Relaxed structures: I41md NbP(001) on Pmc21 InGaN2(010) [wurtzite (10-10)]

5 cells of NbP(001) on 3 of InGaN2(010), with [010] along [100]; the film is strained by +0.2% and −1.9% in the plane and +0.9% along its normal. The learned potential PET-MAD placed the film on the substrate, for up to three pairs of terminations. DFT then relaxed up to 6 Å on each side of the interface, with the rest of the substrate held and the rest of the film rigid, and the same atoms of each slab alone.

The interface (24 Ga, 24 In, 48 N, 25 Nb and 25 P atoms), relaxed in r2SCAN+rVV10:
146
Lattice="3.3411 0 0 0 16.349 0 0 0 50.4" pbc="T T F"
N 0.001 3.218 7.221
N 0.001 8.668 7.221
N 0.001 14.117 7.221
In 3.34 5.247 7.447
In 3.34 10.697 7.447
In 3.34 16.146 7.447
Ga 1.672 2.714 8.059
Ga 1.672 8.164 8.059
Ga 1.672 13.613 8.059
N 1.669 0.776 8.261
N 1.669 6.226 8.261
N 1.669 11.676 8.261
N 1.67 3.503 9.913
N 1.67 8.953 9.913
N 1.67 14.402 9.913
Ga 1.671 5.433 10.085
Ga 1.671 10.883 10.085
Ga 1.671 16.332 10.085
N 0 0.567 10.937
N 0 6.016 10.937
N 0 11.466 10.937
In 0 2.741 10.982
In 0 8.19 10.982
In 0 13.64 10.982
In 0 -0.001 13.018
In 0 5.449 13.018
In 0 10.898 13.018
N 0 3.278 13.084
N 0 8.728 13.084
N 0 14.177 13.084
Ga 1.671 2.717 13.993
Ga 1.671 8.167 13.993
Ga 1.671 13.617 13.993
N 1.671 0.774 14.092
N 1.671 6.223 14.092
N 1.671 11.673 14.092
N 1.671 3.499 15.77
N 1.671 8.948 15.77
N 1.671 14.398 15.77
Ga 1.671 5.442 15.868
Ga 1.671 10.892 15.868
Ga 1.671 16.341 15.868
N 0 0.553 16.777
In 0 2.724 16.843
N 0 6.003 16.777
In 0 8.173 16.843
N 0 11.453 16.777
In 0 13.623 16.843
In 0 -0.001 18.867
N 0 3.278 18.933
In 0 5.449 18.867
N 0 8.728 18.933
In 0 10.898 18.867
N 0 14.177 18.933
Ga 1.671 2.717 19.842
Ga 1.671 8.167 19.842
Ga 1.671 13.617 19.842
N 1.671 0.774 19.94
N 1.671 6.223 19.94
N 1.671 11.673 19.94
N 1.671 3.499 21.618
N 1.671 8.948 21.618
N 1.671 14.398 21.618
Ga 1.671 5.442 21.717
Ga 1.671 10.892 21.717
Ga 1.671 16.341 21.717
N 0 0.553 22.626
N 0 6.003 22.626
N 0 11.453 22.626
In 0 2.724 22.692
In 0 8.173 22.692
In 0 13.623 22.692
In 0.001 0.028 24.73
N 0 3.301 24.749
N 0 8.722 24.738
In 0.001 10.899 24.717
N 0.004 14.216 24.742
In 0 5.471 24.796
Ga 1.671 2.749 25.638
Ga 1.671 8.159 25.621
Ga 1.675 13.673 25.63
N 1.672 0.807 25.831
N 1.672 11.736 25.774
N 1.67 6.242 25.961
N 1.671 9.072 27.265
N 1.671 3.559 27.358
N 1.68 14.423 27.381
Ga 1.672 10.976 27.536
Ga 1.674 0 27.607
Ga 1.67 5.465 27.819
In 0 2.831 28.445
In 0.001 8.524 28.431
N 0.002 0.555 28.597
N 0.001 11.293 28.599
In 0.012 13.723 28.559
N 3.34 5.751 28.976
Nb 3.337 0.96 30.633
Nb 3.337 10.766 30.613
Nb 3.337 4.372 30.797
Nb 3.337 7.34 30.832
Nb 3.33 14.031 31.264
P 1.666 2.613 31.667
P 1.666 9.106 31.659
P 1.663 15.816 31.743
P 1.664 12.243 31.754
P 1.667 5.844 31.861
Nb 3.337 2.586 33.621
Nb 3.337 9.113 33.616
Nb 3.337 5.845 33.714
Nb 3.337 12.345 33.695
Nb 3.337 15.709 33.695
P 1.667 0.974 34.637
P 1.667 4.197 34.639
P 1.667 7.5 34.635
P 1.666 10.724 34.635
P 1.667 14.026 34.646
Nb 1.667 2.58 36.562
Nb 1.667 5.85 36.562
Nb 1.667 9.12 36.562
Nb 1.667 12.389 36.562
Nb 1.667 15.659 36.562
P 3.337 0.945 37.52
P 3.337 4.215 37.52
P 3.337 7.485 37.52
P 3.337 10.755 37.52
P 3.337 14.024 37.52
Nb 1.668 0.939 39.409
Nb 1.668 4.209 39.409
Nb 1.668 7.479 39.409
Nb 1.668 10.749 39.409
Nb 1.668 14.018 39.409
P 3.339 2.573 40.393
P 3.339 5.843 40.393
P 3.339 9.113 40.393
P 3.339 12.383 40.393
P 3.339 15.653 40.393
Nb 3.34 0.937 42.337
Nb 3.34 4.207 42.337
Nb 3.34 7.477 42.337
Nb 3.34 10.747 42.337
Nb 3.34 14.016 42.337
P 1.667 2.573 43.241
P 1.667 5.843 43.241
P 1.667 9.113 43.241
P 1.667 12.382 43.241
P 1.667 15.652 43.241

The strained slab of I41md NbP(001) alone (25 Nb and 25 P atoms), relaxed in r2SCAN+rVV10:
50
Lattice="3.3411 0 0 0 16.349 0 0 0 25.6" pbc="T T F"
Nb 0.005 0.947 6.602
Nb 0.005 4.215 6.602
Nb 0.005 7.487 6.601
Nb 0.005 10.755 6.602
Nb 0.005 14.025 6.601
P 1.675 2.581 7.448
P 1.675 5.851 7.446
P 1.675 9.121 7.448
P 1.675 12.39 7.447
P 1.675 15.66 7.447
Nb 0.005 2.581 9.355
Nb 0.005 5.851 9.354
Nb 0.005 9.121 9.354
Nb 0.005 12.391 9.354
Nb 0.005 15.661 9.354
P 1.675 0.946 10.327
P 1.675 4.217 10.327
P 1.675 7.486 10.327
P 1.675 10.756 10.327
P 1.675 14.026 10.327
Nb 1.675 2.582 12.239
Nb 1.675 5.852 12.239
Nb 1.675 9.121 12.239
Nb 1.675 12.391 12.239
Nb 1.675 15.661 12.239
P 0.004 0.947 13.198
P 0.004 4.217 13.198
P 0.004 7.486 13.198
P 0.004 10.756 13.198
P 0.004 14.026 13.198
Nb 1.676 0.941 15.087
Nb 1.676 4.211 15.087
Nb 1.676 7.481 15.087
Nb 1.676 10.75 15.087
Nb 1.676 14.02 15.087
P 0.006 2.575 16.07
P 0.006 5.845 16.07
P 0.006 9.115 16.07
P 0.006 12.385 16.07
P 0.006 15.654 16.07
Nb 0.007 0.939 18.015
Nb 0.007 4.209 18.015
Nb 0.007 7.478 18.015
Nb 0.007 10.748 18.015
Nb 0.007 14.018 18.015
P 1.675 2.575 18.918
P 1.675 5.844 18.918
P 1.675 9.114 18.918
P 1.675 12.384 18.918
P 1.675 15.654 18.918

The interface (24 Ga, 24 In, 48 N, 25 Nb and 25 P atoms), relaxed in r2SCAN+rVV10:
146
Lattice="3.3411 0 0 0 16.349 0 0 0 50.4" pbc="T T F"
N 1.67 3.511 7.102
N 1.67 8.96 7.102
N 1.67 14.41 7.102
Ga 1.668 5.277 7.467
Ga 1.668 10.726 7.467
Ga 1.668 16.176 7.467
In 0.001 2.744 8.049
In 0.001 8.194 8.049
In 0.001 13.643 8.049
N 3.338 0.595 8.051
N 3.338 6.044 8.051
N 3.338 11.494 8.051
N 3.34 3.261 10.213
In 3.338 5.421 10.202
N 3.34 8.711 10.213
In 3.338 10.87 10.202
N 3.34 14.161 10.213
In 3.338 16.32 10.202
Ga 1.67 2.728 11.115
Ga 1.67 8.178 11.115
Ga 1.67 13.627 11.115
N 1.668 0.78 11.225
N 1.668 6.23 11.225
N 1.668 11.679 11.225
N 1.671 3.499 12.904
N 1.671 8.948 12.904
N 1.671 14.398 12.904
Ga 1.671 5.442 13.002
Ga 1.671 10.892 13.002
Ga 1.671 16.341 13.002
N 0 0.553 13.911
N 0 6.003 13.911
N 0 11.453 13.911
In 0 2.724 13.977
In 0 8.173 13.977
In 0 13.623 13.977
In 0 -0.001 16.001
In 0 5.449 16.001
In 0 10.898 16.001
N 0 3.278 16.067
N 0 8.728 16.067
N 0 14.177 16.067
Ga 1.671 2.717 16.976
Ga 1.671 8.167 16.976
Ga 1.671 13.617 16.976
N 1.671 0.774 17.074
N 1.671 6.223 17.074
N 1.671 11.673 17.074
N 1.671 3.499 18.752
N 1.671 8.948 18.752
N 1.671 14.398 18.752
Ga 1.671 5.442 18.851
Ga 1.671 10.892 18.851
Ga 1.671 16.341 18.851
N 0 0.553 19.76
In 0 2.724 19.826
N 0 6.003 19.76
In 0 8.173 19.826
N 0 11.453 19.76
In 0 13.623 19.826
In 0 -0.001 21.849
In 0 5.449 21.849
In 0 10.898 21.849
N 0 3.278 21.915
N 0 8.728 21.915
N 0 14.177 21.915
Ga 1.671 2.717 22.824
Ga 1.671 8.167 22.824
Ga 1.671 13.617 22.824
N 1.671 0.774 22.923
N 1.671 6.223 22.923
N 1.671 11.673 22.923
N 1.674 3.502 24.583
N 1.662 8.966 24.569
N 1.618 14.414 24.577
Ga 1.649 0.004 24.718
Ga 1.674 5.432 24.731
Ga 1.653 10.902 24.685
In 3.333 8.142 25.576
N 3.322 11.472 25.585
N 3.321 0.546 25.664
In 0.003 2.727 25.656
N 0.007 5.993 25.685
In 3.285 13.655 25.653
N 3.305 8.717 27.622
In 3.265 10.915 27.641
N 0.02 3.373 27.685
N 3.086 14.134 27.737
In 3.306 16.307 27.781
In 0.047 5.553 27.867
Ga 1.683 2.9 28.623
Ga 1.626 8.405 28.608
N 1.644 0.884 28.809
N 1.592 11.553 28.818
Ga 1.365 13.609 28.751
N 1.727 6.106 29.173
Nb 1.827 1.216 30.806
Nb 1.808 4.556 30.842
Nb 1.809 10.868 30.757
Nb 1.816 7.559 30.983
Nb 1.938 14.212 31.235
P 0.153 2.86 31.789
P 0.15 9.27 31.828
P 0.194 12.434 31.828
P 0.207 15.975 31.813
P 0.143 6.009 31.959
Nb 1.818 2.779 33.738
Nb 1.814 6.027 33.818
Nb 1.818 9.293 33.761
Nb 1.827 12.536 33.76
Nb 1.819 15.88 33.765
P 0.15 1.151 34.728
P 0.145 4.383 34.748
P 0.145 7.676 34.749
P 0.152 10.923 34.735
P 0.145 14.21 34.725
Nb 0.151 2.764 36.661
Nb 0.151 6.034 36.661
Nb 0.151 9.304 36.661
Nb 0.151 12.573 36.661
Nb 0.151 15.843 36.661
P 1.821 1.129 37.62
P 1.821 4.399 37.62
P 1.821 7.669 37.62
P 1.821 10.939 37.62
P 1.821 14.208 37.62
Nb 0.152 1.123 39.509
Nb 0.152 4.393 39.509
Nb 0.152 7.663 39.509
Nb 0.152 10.933 39.509
Nb 0.152 14.203 39.509
P 1.823 2.757 40.492
P 1.823 6.027 40.492
P 1.823 9.297 40.492
P 1.823 12.567 40.492
P 1.823 15.837 40.492
Nb 1.824 1.121 42.437
Nb 1.824 4.391 42.437
Nb 1.824 7.661 42.437
Nb 1.824 10.931 42.437
Nb 1.824 14.2 42.437
P 0.151 2.757 43.34
P 0.151 6.027 43.34
P 0.151 9.297 43.34
P 0.151 12.566 43.34
P 0.151 15.836 43.34
